Relaxed structures from a DFT study of Ti at the (11-23)[1-100] symmetric tilt grain boundary in hcp Ru

They can include metastable forms and reference structures, such as a clean host or a free molecule. Learned potentials proposed many of the starting structures, and made any amorphous part.

A bicrystal and its third vector (Ru155Ti), relaxed in r2SCAN:
156
Lattice="7.0255 -5.8839 0.0087 7.0255 5.8839 0.0081 0.0311 -0.0013 26.0514" pbc="T T T"
Ru 9.365 -3.167 0.01
Ru 1.205 0.242 0.576
Ru 5.891 0.243 0.58
Ru 10.572 0.243 0.577
Ru 6.915 -2.148 1.218
Ru 4.57 3.735 1.21
Ru 9.255 3.735 1.209
Ru 6.074 -4.636 1.682
Ru 3.733 1.25 1.689
Ru 8.415 1.248 1.688
Ru 4.515 -1.294 2.022
Ru 9.201 -1.296 2.041
Ru 6.858 4.589 2.029
Ru 8.397 -3.76 2.57
Ru 6.054 2.125 2.559
Ru 10.738 2.124 2.56
Ru 2.164 -0.333 3.072
Ru 6.847 -0.334 3.093
Ru 11.532 -0.334 3.091
Ru 6.06 -2.786 3.604
Ru 3.719 3.097 3.598
Ru 8.403 3.097 3.598
Ru 6.857 -5.28 4.091
Ru 4.516 0.605 4.079
Ru 9.199 0.606 4.08
Ru 3.721 -1.875 4.534
Ru 6.064 4.007 4.542
Ru 8.405 -1.877 4.554
Ru 2.162 1.541 5.035
Ru 6.846 1.539 5.032
Ru 11.527 1.541 5.033
Ru 1.384 -0.928 5.523
Ru 6.069 -0.928 5.538
Ru 10.753 -0.93 5.541
Ru 6.854 -3.406 6.025
Ru 4.511 2.482 6.021
Ru 9.194 2.479 6.02
Ru 3.722 0.002 6.509
Ru 8.403 -0.003 6.513
Ru 13.089 0.001 6.507
Ru 4.51 -2.482 6.99
Ru 9.194 -2.482 7.017
Ru 6.852 3.4 7.006
Ru 1.386 0.927 7.491
Ru 6.069 0.926 7.492
Ru 10.751 0.926 7.489
Ru 2.162 -1.541 7.976
Ru 6.85 -1.538 7.994
Ru 11.527 -1.546 7.992
Ru 6.061 -4.006 8.453
Ru 3.725 1.867 8.487
Ru 8.405 1.872 8.483
Ru 4.514 -0.606 8.931
Ru 9.192 -0.61 8.948
Ru 6.862 5.276 8.941
Ru 3.719 -3.09 9.405
Ru 8.4 -3.098 9.446
Ru 6.063 2.789 9.421
Ru 2.166 0.329 9.943
Ru 6.837 0.326 9.947
Ru 11.537 0.33 9.936
Ru 6.05 -2.131 10.48
Ru 10.736 -2.125 10.474
Ru 8.407 3.753 10.462
Ru 6.847 -4.624 10.944
Ru 4.523 1.298 10.973
Ru 9.208 1.292 10.994
Ru 3.739 -1.25 11.329
Ru 6.073 4.634 11.336
Ru 8.388 -1.242 11.358
Ru 4.547 -3.749 11.801
Ru 9.261 -3.729 11.849
Ru 6.928 2.16 11.814
Ru 10.599 -0.26 12.445
Ru 1.223 -0.237 12.438
Ru 5.922 -0.231 12.433
Ti 7.055 -2.85 13.034
Ru 4.727 3.158 13.032
Ru 9.381 3.158 13.018
Ru 3.511 -0.263 13.609
Ru 8.187 -0.235 13.638
Ru 12.887 -0.241 13.617
Ru 4.849 -3.733 14.204
Ru 7.183 2.156 14.238
Ru 9.563 -3.753 14.252
Ru 10.371 -1.253 14.724
Ru 5.721 -1.245 14.711
Ru 8.037 4.631 14.716
Ru 7.262 -4.627 15.125
Ru 4.902 1.289 15.058
Ru 9.587 1.295 15.078
Ru 3.373 -2.128 15.578
Ru 8.06 -2.135 15.589
Ru 5.703 3.749 15.59
Ru 2.573 0.327 16.117
Ru 7.273 0.322 16.106
Ru 11.944 0.326 16.11
Ru 5.71 -3.101 16.607
Ru 3.366 2.79 16.639
Ru 8.047 2.786 16.631
Ru 4.918 -0.613 17.104
Ru 9.596 -0.609 17.121
Ru 7.248 5.273 17.112
Ru 8.048 -4.01 17.6
Ru 5.705 1.868 17.57
Ru 10.385 1.863 17.565
Ru 2.583 -1.549 18.061
Ru 7.26 -1.541 18.075
Ru 11.948 -1.544 18.077
Ru 3.359 0.923 18.564
Ru 8.041 0.923 18.56
Ru 12.724 0.924 18.561
Ru 4.915 -2.485 19.036
Ru 7.258 3.396 19.047
Ru 9.6 -2.485 19.063
Ru 1.021 -0.003 19.545
Ru 5.707 -0.006 19.539
Ru 10.388 -0.001 19.544
Ru 7.256 -3.409 20.045
Ru 4.916 2.475 20.032
Ru 9.599 2.479 20.031
Ru 3.357 -0.933 20.512
Ru 8.041 -0.931 20.531
Ru 12.725 -0.931 20.53
Ru 2.582 1.538 21.019
Ru 7.264 1.536 21.02
Ru 11.948 1.538 21.017
Ru 5.704 -1.881 21.516
Ru 10.389 -1.878 21.518
Ru 8.046 4.004 21.51
Ru 7.253 -5.284 21.978
Ru 4.911 0.602 21.972
Ru 9.594 0.602 21.973
Ru 3.365 -2.79 22.446
Ru 8.05 -2.789 22.465
Ru 5.707 3.094 22.454
Ru 2.578 -0.338 22.962
Ru 7.263 -0.338 22.977
Ru 11.946 -0.337 22.981
Ru 5.713 -3.763 23.483
Ru 3.372 2.12 23.492
Ru 8.056 2.122 23.493
Ru 4.909 -1.299 24.012
Ru 9.595 -1.297 24.031
Ru 7.252 4.586 24.023
Ru 8.036 -4.64 24.371
Ru 5.695 1.245 24.364
Ru 10.377 1.246 24.363
Ru 4.855 3.731 24.843
Ru 9.54 3.732 24.842
Ru 7.195 -2.151 24.851
Ru 3.538 0.24 25.475
Ru 8.219 0.24 25.472
Ru 12.904 0.239 25.476
Ru 4.713 -3.168 26.043
Ru 7.055 2.718 26.052
